Relaxed point defects in BiNb3O9 (P21/m)

Each is one defect in a periodic cell, named by the atoms that it adds and removes. Nearby atoms may have rearranged, and its site needn't be the most stable one. Unless it was free, the lattice is the bulk crystal's, which may come from another functional.

O in place of one Nb atom (Bi8Nb23O73, charge -4, atomic moments summing to 0.9 μB), loosely relaxed in r2SCAN:
104
Lattice="-0.3113 7.5318 8.2512 0.3113 7.5318 -8.2512 -10.7604 7.5318 0.0007" pbc="T T T"
O -8.67 14.663 -7.291
O -0.586 7.983 -6.513
O -5.923 10.812 -6.471
Nb -2.406 7.394 -5.856
Nb -2.384 11.341 -5.764
O -2.823 9.392 -5.718
Nb -7.715 11.303 -5.749
Nb -7.741 14.976 -5.583
O -7.035 13.132 -5.443
Bi -10.57 16.871 -4.805
Bi -5.042 9.367 -4.669
O -9.343 14.722 -4.606
O -3.795 7.204 -4.42
O -9.14 11.562 -4.376
O -3.76 11.565 -4.395
O -6.466 15.297 -4.047
O -6.673 10.84 -3.872
O -1.25 7.805 -3.816
O -1.253 10.958 -3.838
Bi 0.053 5.813 -3.519
Bi -5.524 13.36 -3.538
O -8.84 9.356 -2.811
O -3.426 9.393 -2.825
O -8.152 16.571 -2.79
O -2.2 13.157 -2.554
O -9.378 17.06 -2.591
O -2.2 5.634 -2.525
Nb -2.745 11.221 -2.458
Nb -8.049 11.304 -2.451
O -7.482 13.063 -2.521
Nb -2.74 7.573 -2.425
O -4.505 7.032 -1.81
O -10.101 14.574 -1.786
O -4.532 14.59 -1.835
O -9.862 11.725 -1.709
O -4.479 11.736 -1.734
O -9.88 19.39 -1.708
O -1.696 3.314 -0.962
O -7.038 7.934 -1.041
O -1.685 10.871 -0.976
O -1.763 7.972 -0.916
O -7.053 10.768 -0.947
O -7.151 15.506 -0.88
O -7.136 18.42 -0.91
O -4.751 9.401 -0.189
Nb -5.574 15.229 -0.159
O -4.814 16.984 -0.194
O -10.195 9.418 -0.12
Nb -10.645 15.172 -0.14
O -10.206 16.981 -0.135
Nb -5.407 3.845 0.006
Nb -0.041 3.915 0.013
Nb -10.59 7.623 0.025
Nb -5.361 7.66 0.032
Nb -5.431 11.4 0.014
Nb -0.014 11.453 0.012
O -5.907 5.642 0.13
O -0.604 5.649 0.219
O -5.919 13.164 0.169
O -0.594 13.205 0.219
O -3.684 14.582 0.933
O -3.676 4.205 0.968
O -3.655 7.063 0.955
O -9.071 11.695 1.023
O -3.673 11.683 0.993
O -9.08 14.562 0.967
O -9.065 19.25 1.01
O -6.264 8.007 1.677
O -0.879 3.285 1.778
O -0.846 7.997 1.796
O -6.25 10.818 1.76
O -0.844 10.841 1.794
O -6.255 15.525 1.801
Nb -2.578 7.443 2.415
Nb -8.022 14.955 2.428
O -3.129 9.387 2.526
Nb -8.017 11.317 2.501
Nb -2.626 11.342 2.477
O -8.578 16.892 2.507
O -8.525 9.395 2.611
O -1.92 5.614 2.829
O -7.307 13.149 2.804
O -1.943 13.162 2.813
Bi -5.274 9.325 3.579
Bi -10.714 16.924 3.597
O -4.058 7.26 3.817
O -9.468 14.704 3.838
O -9.453 11.58 3.888
O -4.065 11.615 3.862
O -1.551 7.806 4.42
O -1.607 10.905 4.418
O -6.927 10.997 4.408
O -6.956 15.33 4.382
Bi -0.343 5.613 4.666
Bi -5.733 13.142 4.689
O -3.756 9.395 5.447
O -7.893 13.117 5.711
Nb -8.429 15.133 5.748
Nb -3.007 7.586 5.8
Nb -8.402 11.186 5.786
Nb -3.013 11.227 5.771
O -4.826 11.736 6.463
O -10.198 14.57 6.482
O -1.969 7.935 7.258

O in place of one Nb atom (Bi8Nb23O73, charge -6, atomic moments summing to 0.9 μB), loosely relaxed in r2SCAN:
104
Lattice="-0.3113 7.5318 8.2512 0.3113 7.5318 -8.2512 -10.7604 7.5318 0.0007" pbc="T T T"
Nb -5.127 11.372 -8.192
O -0.558 7.989 -6.49
O -5.96 10.834 -6.476
Nb -2.371 7.467 -5.804
O -8.988 13.14 -5.794
O -2.834 9.438 -5.678
Nb -2.376 11.37 -5.725
Nb -7.758 11.484 -5.693
O -6.628 13.156 -5.453
Nb -7.781 14.838 -5.524
Bi -5.083 9.443 -4.653
Bi -10.377 16.933 -4.503
O -3.776 7.234 -4.374
O -3.782 11.613 -4.354
O -9.314 14.962 -4.364
O -9.181 11.465 -4.275
O -6.541 15.319 -3.987
O -6.699 10.906 -3.893
O -1.226 7.85 -3.765
O -1.254 11.036 -3.774
Bi 0.029 5.87 -3.518
Bi -5.5 13.363 -3.479
O -8.823 9.377 -2.77
O -3.414 9.438 -2.79
O -9.024 17.066 -2.751
O -7.574 13.063 -2.605
O -2.166 5.677 -2.51
O -2.215 13.206 -2.509
Nb -2.775 7.601 -2.401
Nb -8.106 11.303 -2.374
Nb -2.733 11.256 -2.407
O -4.515 7.071 -1.767
O -10.129 14.578 -1.761
O -4.492 14.652 -1.752
O -9.88 11.777 -1.673
O -4.471 11.755 -1.675
O -9.879 19.4 -1.734
O -1.723 3.368 -0.951
O -7.021 7.992 -1.006
O -7.021 18.374 -0.992
O -1.797 7.987 -0.888
O -7.03 10.831 -0.91
O -1.669 10.938 -0.932
O -7.09 15.543 -0.901
O -10.251 9.488 -0.166
O -10.29 16.984 -0.206
O -4.765 9.424 -0.12
Nb -10.664 15.169 -0.121
Nb -5.56 15.265 -0.112
O -4.765 17.025 -0.141
Nb -10.693 18.979 0.045
Nb -0.087 3.934 0.076
O -5.908 5.671 0.13
Nb -10.617 7.686 0.09
Nb -5.384 7.669 0.101
Nb -5.393 11.427 0.08
O -0.639 5.693 0.246
O -5.891 13.204 0.202
O -0.466 13.229 0.231
O -8.889 18.994 0.818
O -8.898 7.353 0.921
O -3.679 4.238 1.02
O -3.67 7.093 1.011
O -9.078 11.731 1.014
O -3.644 11.714 1.038
O -9.078 14.625 0.988
O -3.66 14.636 1.003
O -6.291 8.028 1.742
O -0.904 3.354 1.783
O -0.856 8.024 1.815
O -6.239 10.869 1.804
O -0.803 10.892 1.816
O -6.251 15.572 1.834
Nb -2.575 7.494 2.46
Nb -8.051 11.303 2.504
Nb -2.589 11.371 2.535
Nb -8.025 15.018 2.466
O -8.497 9.415 2.626
O -3.136 9.422 2.554
O -8.569 16.953 2.557
O -7.33 13.187 2.814
O -1.936 13.204 2.844
O -1.934 5.658 2.875
Bi -5.339 9.302 3.589
Bi -10.647 16.936 3.656
O -4.096 7.287 3.86
O -9.476 11.672 3.862
O -4.068 11.666 3.878
O -9.481 14.762 3.861
O -1.573 7.839 4.445
O -1.613 10.941 4.429
O -6.964 10.986 4.426
O -6.951 15.379 4.405
Bi -0.356 5.653 4.719
Bi -5.777 13.169 4.688
O -3.76 9.433 5.465
O -7.906 13.187 5.711
Nb -3.014 7.636 5.84
Nb -8.447 11.11 5.782
Nb -3.045 11.276 5.784
Nb -8.414 15.11 5.802
O -4.81 11.792 6.477
O -10.193 14.616 6.517
O -1.966 7.97 7.295

O in place of one Bi atom (Bi7Nb24O73, charge +1), loosely relaxed in r2SCAN:
104
Lattice="-0.3113 7.5318 8.2512 0.3113 7.5318 -8.2512 -10.7604 7.5318 0.0007" pbc="T T T"
O -8.745 14.632 -7.284
O -0.611 7.985 -6.617
O -5.902 10.808 -6.485
Nb -2.335 7.559 -5.909
Nb -7.69 11.412 -5.86
Nb -2.318 11.358 -5.923
O -3.003 9.44 -5.837
Nb -7.853 15.08 -5.715
O -7 13.205 -5.477
Bi -5.011 9.447 -4.685
O -9.153 11.606 -4.437
O -3.641 11.552 -4.363
O -3.627 7.301 -4.35
O -9.1 14.631 -4.338
O -1.214 8.286 -3.861
O -1.219 10.595 -3.872
O -6.643 10.997 -3.878
O -6.616 15.342 -3.824
Bi -5.516 13.309 -3.692
Bi 0.055 5.537 -3.57
O -0.607 9.44 -3.438
O -8.776 9.431 -2.845
O -3.469 9.434 -2.799
O -8.65 16.973 -2.829
O -2.164 5.728 -2.605
O -2.159 13.138 -2.604
Nb -8.033 11.256 -2.46
O -7.504 13.179 -2.537
Nb -8.162 15.175 -2.452
Nb -2.929 7.572 -2.374
Nb -2.915 11.326 -2.393
O -9.854 11.773 -1.839
O -9.886 14.579 -1.792
O -4.503 14.571 -1.791
O -9.89 19.309 -1.792
O -4.568 7.037 -1.697
O -4.567 11.791 -1.695
O -1.664 3.355 -1.06
O -1.706 7.97 -1.011
O -1.712 10.854 -1.023
O -7.079 15.49 -0.959
O -7.085 18.426 -0.96
O -7.06 7.992 -0.932
O -7.073 10.84 -0.936
O -10.118 9.373 -0.284
O -10.149 16.916 -0.228
O -4.77 16.919 -0.22
O -4.787 9.382 -0.117
Nb -0.002 11.093 -0.058
Nb -5.35 18.638 -0.08
Nb -0.094 7.365 -0.004
Nb -10.696 11.081 -0.027
Nb -5.456 14.887 -0.021
Nb -0.029 14.89 0.02
O -0.572 5.618 0.094
Nb -5.39 11.089 0.128
O -0.562 13.151 0.104
O -5.981 5.613 0.215
Nb -5.497 7.363 0.179
O -5.968 13.154 0.187
O -3.684 4.244 0.909
O -9.067 14.635 0.949
O -3.667 14.611 0.914
O -9.075 19.255 0.938
O -3.676 7.09 0.986
O -9.086 11.744 0.962
O -3.677 11.744 0.976
O -0.938 3.285 1.613
O -0.854 7.98 1.75
O -0.857 10.83 1.74
O -6.238 10.842 1.844
O -6.212 15.539 1.764
O -6.242 7.976 1.856
Nb -8.018 15.017 2.412
Nb -2.635 7.494 2.465
Nb -8.149 11.363 2.516
Nb -2.607 11.435 2.451
O -8.548 16.964 2.521
O -8.422 9.445 2.579
O -3.143 9.432 2.556
O -1.945 5.609 2.826
O -7.293 13.196 2.764
O -1.945 13.261 2.824
Bi -5.34 9.448 3.601
Bi -10.635 16.978 3.588
O -4.084 7.255 3.839
O -4.076 11.601 3.82
O -9.469 14.781 3.822
O -9.4 11.777 3.901
O -1.553 7.798 4.392
O -6.916 11.059 4.418
O -1.546 11.062 4.376
O -6.962 15.392 4.382
Bi -5.831 13.117 4.557
Bi -0.285 5.803 4.663
O -3.693 9.438 5.415
Nb -3.035 11.301 5.749
O -7.808 13.219 5.71
Nb -3.056 7.615 5.766
Nb -8.46 11.256 5.788
Nb -8.362 15.163 5.806
O -10.164 14.572 6.408
O -4.816 11.78 6.456
O -1.969 7.949 7.206

O in place of one Bi atom (Bi7Nb24O73, charge -1), loosely relaxed in r2SCAN:
104
Lattice="-0.3113 7.5318 8.2512 0.3113 7.5318 -8.2512 -10.7604 7.5318 0.0007" pbc="T T T"
O -8.747 14.632 -7.275
O -0.6 7.97 -6.611
O -5.924 10.817 -6.499
Nb -2.318 7.583 -5.86
O -2.98 9.44 -5.852
Nb -2.287 11.36 -5.876
Nb -7.695 11.414 -5.839
Nb -7.834 15.079 -5.716
O -6.99 13.201 -5.471
Bi -5.014 9.46 -4.665
O -3.689 7.276 -4.365
O -9.17 11.615 -4.434
O -3.701 11.57 -4.38
O -9.084 14.63 -4.338
O -1.351 8.215 -3.882
O -1.358 10.642 -3.899
O -6.65 11.003 -3.87
O -6.602 15.339 -3.823
O -0.559 9.435 -3.709
Bi -5.485 13.289 -3.663
Bi 0.03 5.577 -3.568
O -8.788 9.432 -2.846
O -8.638 16.976 -2.818
O -3.571 9.436 -2.745
O -2.203 5.72 -2.587
O -2.21 13.15 -2.587
Nb -8.038 11.269 -2.46
O -7.519 13.175 -2.52
Nb -2.898 7.624 -2.402
Nb -2.873 11.304 -2.423
Nb -8.147 15.187 -2.449
O -9.86 11.768 -1.831
O -9.873 14.589 -1.777
O -4.504 14.588 -1.787
O -9.868 19.293 -1.772
O -4.553 7.044 -1.71
O -4.549 11.773 -1.705
O -1.663 3.34 -1.063
O -1.698 7.975 -1.009
O -1.695 10.839 -1.034
O -7.069 15.484 -0.956
O -7.07 18.428 -0.963
O -7.068 7.993 -0.935
O -7.075 10.826 -0.946
O -10.128 9.365 -0.272
O -10.144 16.905 -0.203
O -4.779 16.916 -0.206
O -4.791 9.379 -0.112
Nb -10.749 18.625 -0.064
Nb -5.331 18.648 -0.052
Nb -0.082 7.365 -0.005
Nb -10.698 11.085 -0.033
Nb -5.435 14.885 0.007
Nb -0.028 14.889 0.02
O -0.556 5.613 0.087
Nb -5.476 7.363 0.145
Nb -5.372 11.1 0.095
O -0.547 13.138 0.101
O -5.967 5.613 0.199
O -5.956 13.147 0.173
O -3.685 4.229 0.941
O -9.072 19.253 0.949
O -3.666 7.083 0.985
O -9.08 11.729 0.961
O -3.662 11.738 0.971
O -9.068 14.622 0.965
O -3.676 14.613 0.952
O -0.924 3.295 1.613
O -0.849 7.967 1.747
O -0.851 10.833 1.734
O -6.236 7.957 1.829
O -6.228 10.864 1.82
O -6.237 15.528 1.75
Nb -8.027 15.021 2.431
Nb -2.639 7.509 2.467
O -3.114 9.429 2.545
Nb -8.135 11.369 2.517
Nb -2.595 11.443 2.453
O -8.542 16.962 2.531
O -8.384 9.442 2.582
O -1.934 5.621 2.824
O -7.286 13.199 2.772
O -1.934 13.25 2.821
Bi -5.342 9.464 3.59
Bi -10.647 16.98 3.605
O -4.082 7.244 3.839
O -4.074 11.603 3.818
O -9.488 14.773 3.826
O -9.389 11.773 3.894
O -1.549 7.805 4.4
O -6.9 11.057 4.415
O -1.541 11.053 4.378
O -6.966 15.377 4.395
Bi -5.803 13.165 4.581
Bi -0.304 5.779 4.663
O -3.707 9.441 5.414
Nb -3.035 11.319 5.75
O -7.822 13.222 5.721
Nb -3.062 7.625 5.767
Nb -8.435 11.261 5.787
Nb -8.374 15.163 5.805
O -10.168 14.573 6.421
O -4.812 11.765 6.465
O -1.973 7.948 7.213

O in place of one Bi atom (Bi7Nb24O73, charge -3), loosely relaxed in r2SCAN:
104
Lattice="-0.3113 7.5318 8.2512 0.3113 7.5318 -8.2512 -10.7604 7.5318 0.0007" pbc="T T T"
O -8.781 14.642 -7.244
O -0.669 7.907 -6.81
O -5.939 10.798 -6.479
O -3.009 9.472 -5.789
Nb -7.695 11.377 -5.803
Nb -2.347 11.372 -5.775
Nb -7.882 15.008 -5.655
Nb -2.1 7.659 -5.585
O -6.986 13.182 -5.441
Bi -5.014 9.372 -4.7
O -0.861 8.775 -4.427
O -9.155 11.583 -4.413
O -3.85 11.611 -4.4
O -3.741 7.295 -4.305
O -9.14 14.561 -4.322
O -1.364 11.187 -3.872
O -6.655 11.007 -3.84
O -6.64 15.348 -3.795
O -1.207 7.605 -3.659
Bi -5.447 13.134 -3.592
Bi 0.057 5.557 -3.501
O -8.798 9.395 -2.844
O -3.361 9.397 -2.805
O -8.677 16.908 -2.764
O -2.271 5.66 -2.516
Nb -2.723 11.236 -2.487
O -7.548 13.138 -2.484
O -2.215 13.219 -2.498
Nb -8.087 11.196 -2.439
Nb -8.028 15.113 -2.36
Nb -2.953 7.525 -2.322
O -4.52 11.741 -1.766
O -9.855 11.76 -1.778
O -9.897 19.301 -1.8
O -4.64 7.027 -1.703
O -9.857 14.591 -1.737
O -4.467 14.605 -1.723
O -1.677 3.336 -1.035
O -1.686 10.86 -0.982
O -7.091 18.446 -0.966
O -7.119 7.992 -0.943
O -1.749 7.965 -0.934
O -7.076 10.825 -0.938
O -7.019 15.451 -0.889
O -10.1 9.475 -0.244
O -4.808 16.939 -0.186
O -10.152 16.976 -0.207
Nb -10.655 7.726 -0.11
O -4.82 9.374 -0.146
Nb -10.753 15.245 -0.067
Nb -5.333 11.142 0.023
Nb -0.057 11.455 0.01
O -0.533 13.205 0.047
Nb -5.336 18.685 -0.038
Nb -0.066 3.9 0.057
O -0.546 5.675 0.109
Nb -5.218 14.877 0.129
O -6.02 5.625 0.22
Nb -5.552 7.392 0.171
O -5.892 13.153 0.191
O -3.732 4.254 0.992
O -3.725 7.111 0.967
O -9.084 11.732 0.994
O -3.645 11.74 0.956
O -9.091 14.631 0.962
O -9.062 19.278 0.972
O -3.648 14.699 1.144
O -0.971 3.324 1.659
O -0.86 8.028 1.743
O -6.233 10.862 1.78
O -0.862 10.861 1.752
O -6.225 15.544 1.801
O -6.28 7.96 1.851
Nb -2.655 7.53 2.431
Nb -8.026 14.976 2.421
O -3.172 9.447 2.523
Nb -8.104 11.301 2.507
Nb -2.622 11.449 2.472
O -8.537 16.944 2.524
O -8.412 9.402 2.601
O -1.95 5.689 2.745
O -7.292 13.175 2.767
O -1.909 13.22 2.815
Bi -5.36 9.409 3.578
Bi -10.659 16.904 3.591
O -4.095 7.236 3.83
O -4.105 11.62 3.824
O -9.478 14.771 3.8
O -9.39 11.746 3.893
O -1.587 7.854 4.343
O -6.924 11.017 4.414
O -1.601 10.984 4.395
O -6.968 15.35 4.387
Bi -0.386 5.616 4.605
Bi -5.809 13.115 4.583
O -3.805 9.433 5.416
Nb -3.045 7.595 5.747
O -7.835 13.189 5.724
Nb -8.485 11.164 5.777
Nb -3.053 11.227 5.754
Nb -8.369 15.076 5.766
O -10.172 14.574 6.401
O -4.842 11.76 6.477
O -1.925 8.068 7.121

O in place of one Bi atom (Bi7Nb24O73, charge -5), loosely relaxed in r2SCAN:
104
Lattice="-0.3113 7.5318 8.2512 0.3113 7.5318 -8.2512 -10.7604 7.5318 0.0007" pbc="T T T"
O -8.716 14.615 -7.282
O -0.594 7.616 -6.687
O -5.93 10.819 -6.448
O -3.362 9.428 -5.99
Nb -7.726 11.394 -5.819
Nb -7.815 15.03 -5.695
Nb -2.185 7.796 -5.568
Nb -2.154 11.039 -5.574
O -6.965 13.181 -5.479
O -1.194 9.41 -5.182
Bi -5.094 9.436 -4.655
O -9.158 11.594 -4.443
O -9.119 14.589 -4.386
O -3.775 7.299 -4.347
O -3.774 11.526 -4.346
O -6.669 11.033 -3.864
O -6.612 15.313 -3.834
O -1.295 7.592 -3.684
O -1.298 11.232 -3.687
Bi -0.061 5.686 -3.582
Bi -5.443 13.21 -3.615
O -8.786 9.415 -2.852
O -3.355 9.414 -2.789
O -8.614 16.944 -2.807
Nb -8.071 11.25 -2.476
O -7.516 13.156 -2.514
O -2.258 5.594 -2.437
Nb -2.784 7.566 -2.398
Nb -2.799 11.27 -2.404
O -2.271 13.234 -2.441
Nb -8.065 15.16 -2.397
O -4.559 7.05 -1.756
O -9.847 11.769 -1.824
O -4.562 11.791 -1.756
O -9.857 14.616 -1.793
O -9.849 19.239 -1.797
O -4.498 14.618 -1.742
O -1.635 3.235 -1.067
O -7.089 7.994 -0.962
O -7.076 10.842 -0.964
O -1.729 7.987 -0.907
O -1.734 10.825 -0.919
O -7.06 15.433 -0.913
O -7.052 18.456 -0.907
O -10.137 9.358 -0.207
O -4.823 9.428 -0.159
O -10.133 16.914 -0.228
O -4.851 16.976 -0.239
O -0.513 5.658 -0.054
Nb -10.668 11.144 -0.063
O -0.498 13.093 -0.073
Nb -10.746 18.672 -0.06
Nb -0.045 7.42 -0.017
Nb -10.737 22.434 -0.02
Nb -5.212 3.913 0.137
Nb -5.387 7.654 0.066
Nb -5.445 11.425 0.095
Nb -5.16 15.167 0.085
O -5.905 5.664 0.179
O -5.921 13.212 0.192
O -3.665 7.099 0.968
O -9.033 11.712 0.964
O -3.668 11.732 0.969
O -9.069 14.597 0.962
O -9.086 19.273 0.955
O -3.635 4.169 1.096
O -3.639 14.704 1.087
O -0.913 3.643 1.509
O -6.234 7.956 1.786
O -0.836 7.963 1.769
O -0.841 10.833 1.752
O -6.232 10.883 1.789
O -6.243 15.568 1.795
Nb -8.009 14.971 2.429
Nb -2.619 7.388 2.479
O -3.152 9.409 2.54
Nb -2.6 11.426 2.472
O -8.542 16.948 2.512
O -8.382 9.414 2.577
Nb -8.13 11.33 2.551
O -1.973 5.614 2.846
O -7.278 13.177 2.77
O -1.988 13.206 2.846
Bi -5.264 9.427 3.547
Bi -10.667 16.923 3.581
O -4.107 7.232 3.84
O -4.109 11.584 3.838
O -9.474 14.778 3.798
O -9.43 11.774 3.866
O -1.591 7.858 4.387
O -6.917 11.04 4.415
O -1.598 10.975 4.378
O -6.984 15.325 4.383
Bi -5.745 13.174 4.645
Bi -0.35 5.597 4.672
O -3.817 9.409 5.423
O -7.82 13.201 5.734
Nb -3.023 7.61 5.782
Nb -3.045 11.221 5.778
Nb -8.392 15.108 5.777
Nb -8.349 11.196 5.851
O -10.151 14.561 6.396
O -4.808 11.757 6.504
O -1.937 8.015 7.212

O in place of one Bi atom (Bi7Nb24O73, charge -2, atomic moments summing to 0.9 μB), loosely relaxed in r2SCAN:
104
Lattice="-0.3113 7.5318 8.2512 0.3113 7.5318 -8.2512 -10.7604 7.5318 0.0007" pbc="T T T"
O -8.763 14.634 -7.252
O -0.591 7.905 -6.706
O -5.942 10.791 -6.478
Nb -2.19 7.655 -5.755
O -2.985 9.465 -5.756
Nb -7.697 11.375 -5.803
Nb -2.345 11.416 -5.765
Nb -7.871 15.004 -5.659
O -6.981 13.175 -5.437
Bi -5.029 9.398 -4.693
O -0.664 8.895 -4.426
O -9.17 11.588 -4.405
O -3.853 11.611 -4.401
O -3.704 7.281 -4.312
O -9.12 14.565 -4.317
O -1.365 11.131 -3.863
O -1.113 7.786 -3.788
O -6.663 11.001 -3.837
O -6.638 15.342 -3.793
Bi -5.446 13.147 -3.594
Bi 0.048 5.52 -3.51
O -8.8 9.393 -2.836
O -3.381 9.395 -2.818
O -8.682 16.91 -2.775
O -2.232 5.679 -2.557
Nb -2.744 11.219 -2.468
O -7.551 13.138 -2.479
O -2.219 13.203 -2.509
Nb -2.978 7.5 -2.381
Nb -8.08 11.192 -2.427
Nb -8.063 15.108 -2.386
O -4.527 11.736 -1.754
O -9.871 11.763 -1.802
O -9.901 19.304 -1.791
O -4.612 7.026 -1.683
O -9.86 14.589 -1.741
O -4.476 14.608 -1.726
O -1.68 3.346 -1.039
O -1.73 7.967 -1.009
O -1.698 10.861 -0.969
O -7.086 18.436 -0.966
O -7.096 7.982 -0.943
O -7.079 10.82 -0.927
O -7.032 15.466 -0.901
O -10.117 9.468 -0.244
O -4.786 16.935 -0.171
O -10.159 16.981 -0.205
Nb -10.635 7.717 -0.105
Nb -0.024 7.725 -0.083
O -4.808 9.366 -0.139
Nb -5.332 11.115 0.035
Nb -0.068 11.453 0.027
Nb -5.339 18.672 -0.037
Nb -0.082 3.906 0.068
O -0.552 5.678 0.115
O -0.545 13.206 0.069
Nb -5.325 14.883 0.072
O -6.011 5.62 0.228
Nb -5.543 7.38 0.191
O -5.912 13.155 0.183
O -3.735 4.241 1
O -3.711 7.107 0.977
O -9.085 11.726 0.982
O -3.662 11.749 0.97
O -9.097 14.642 0.954
O -9.064 19.277 0.977
O -3.647 14.669 1.092
O -0.979 3.324 1.658
O -0.87 8.026 1.738
O -6.24 10.856 1.784
O -0.868 10.866 1.762
O -6.226 15.527 1.792
O -6.268 7.961 1.865
Nb -2.658 7.551 2.443
Nb -8.047 14.973 2.418
O -3.174 9.449 2.535
Nb -8.117 11.292 2.5
Nb -2.625 11.467 2.479
O -8.537 16.944 2.534
O -8.419 9.396 2.598
O -1.942 5.689 2.772
O -7.303 13.169 2.764
O -1.949 13.235 2.832
Bi -5.364 9.397 3.598
Bi -10.661 16.891 3.6
O -4.095 7.239 3.842
O -4.11 11.607 3.833
O -9.48 14.763 3.808
O -9.395 11.733 3.895
O -1.589 7.855 4.371
O -6.926 11.021 4.417
O -1.585 11.006 4.396
O -6.961 15.355 4.391
Bi -0.37 5.594 4.621
Bi -5.842 13.082 4.558
O -3.778 9.431 5.427
O -7.841 13.185 5.722
Nb -3.03 7.584 5.77
Nb -8.492 11.165 5.785
Nb -3.065 11.23 5.756
Nb -8.354 15.083 5.767
O -10.167 14.58 6.422
O -4.833 11.769 6.484
O -1.948 8.029 7.191

O in place of one Bi atom (Bi7Nb24O73, charge -4, atomic moments summing to 0.8 μB), loosely relaxed in r2SCAN:
104
Lattice="-0.3113 7.5318 8.2512 0.3113 7.5318 -8.2512 -10.7604 7.5318 0.0007" pbc="T T T"
O -8.734 14.615 -7.277
O -0.618 7.725 -6.711
O -5.931 10.818 -6.45
O -3.229 9.432 -5.889
Nb -7.73 11.394 -5.824
Nb -7.825 15.034 -5.695
Nb -2.163 7.737 -5.576
Nb -2.137 11.117 -5.577
O -6.972 13.181 -5.474
O -0.947 9.425 -5.19
Bi -5.087 9.435 -4.674
O -3.782 7.272 -4.351
O -9.165 11.599 -4.444
O -9.121 14.6 -4.376
O -3.785 11.559 -4.344
O -6.668 11.014 -3.865
O -6.62 15.321 -3.827
O -1.311 7.662 -3.724
O -1.316 11.168 -3.722
Bi -0.045 5.687 -3.575
Bi -5.444 13.219 -3.629
O -8.803 9.415 -2.846
O -3.382 9.417 -2.793
O -8.63 16.947 -2.785
O -2.244 5.615 -2.471
Nb -8.058 11.248 -2.483
O -7.532 13.153 -2.517
O -2.25 13.214 -2.469
Nb -2.817 7.569 -2.402
Nb -2.833 11.275 -2.401
Nb -8.07 15.163 -2.392
O -9.856 11.77 -1.835
O -9.865 14.601 -1.787
O -9.857 19.252 -1.783
O -4.565 7.05 -1.748
O -4.57 11.794 -1.745
O -4.484 14.613 -1.733
O -1.633 3.242 -1.081
O -7.096 7.994 -0.961
O -7.082 10.843 -0.959
O -1.728 7.974 -0.928
O -1.732 10.831 -0.938
O -7.046 15.434 -0.916
O -7.04 18.454 -0.91
O -10.128 9.354 -0.218
O -4.829 9.428 -0.153
O -10.135 16.901 -0.218
O -4.824 16.975 -0.197
Nb -10.651 11.123 -0.098
Nb -10.745 18.643 -0.069
Nb -10.733 22.408 -0.053
O -0.529 5.632 -0.011
Nb -0.06 7.393 -0.017
O -0.517 13.101 -0.011
Nb -5.221 3.925 0.134
Nb -5.399 7.664 0.076
Nb -5.46 11.427 0.111
Nb -5.165 15.17 0.084
O -5.915 5.666 0.183
O -5.929 13.211 0.202
O -9.088 19.264 0.95
O -3.67 7.1 0.967
O -9.056 11.71 0.971
O -3.671 11.727 0.97
O -9.07 14.597 0.956
O -3.654 4.186 1.128
O -3.655 14.694 1.117
O -0.943 3.548 1.487
O -0.849 10.825 1.743
O -6.24 7.959 1.796
O -0.845 7.96 1.759
O -6.238 10.881 1.802
O -6.244 15.57 1.797
Nb -8.017 14.974 2.423
Nb -2.627 7.413 2.47
O -3.152 9.407 2.542
Nb -2.598 11.417 2.463
O -8.546 16.948 2.517
O -8.388 9.415 2.58
Nb -8.143 11.331 2.555
O -1.957 5.615 2.832
O -7.286 13.178 2.777
O -1.972 13.212 2.824
Bi -5.285 9.434 3.56
Bi -10.665 16.929 3.59
O -4.106 7.224 3.839
O -4.108 11.587 3.831
O -9.479 14.77 3.799
O -9.432 11.765 3.879
O -1.586 7.845 4.383
O -6.922 11.034 4.421
O -1.593 10.988 4.369
O -6.982 15.341 4.385
Bi -5.747 13.171 4.629
Bi -0.344 5.605 4.673
O -3.802 9.41 5.418
O -7.832 13.204 5.732
Nb -3.024 7.608 5.772
Nb -3.043 11.229 5.768
Nb -8.384 15.113 5.77
Nb -8.353 11.2 5.857
O -10.161 14.552 6.39
O -4.796 11.76 6.512
O -1.936 8.004 7.2
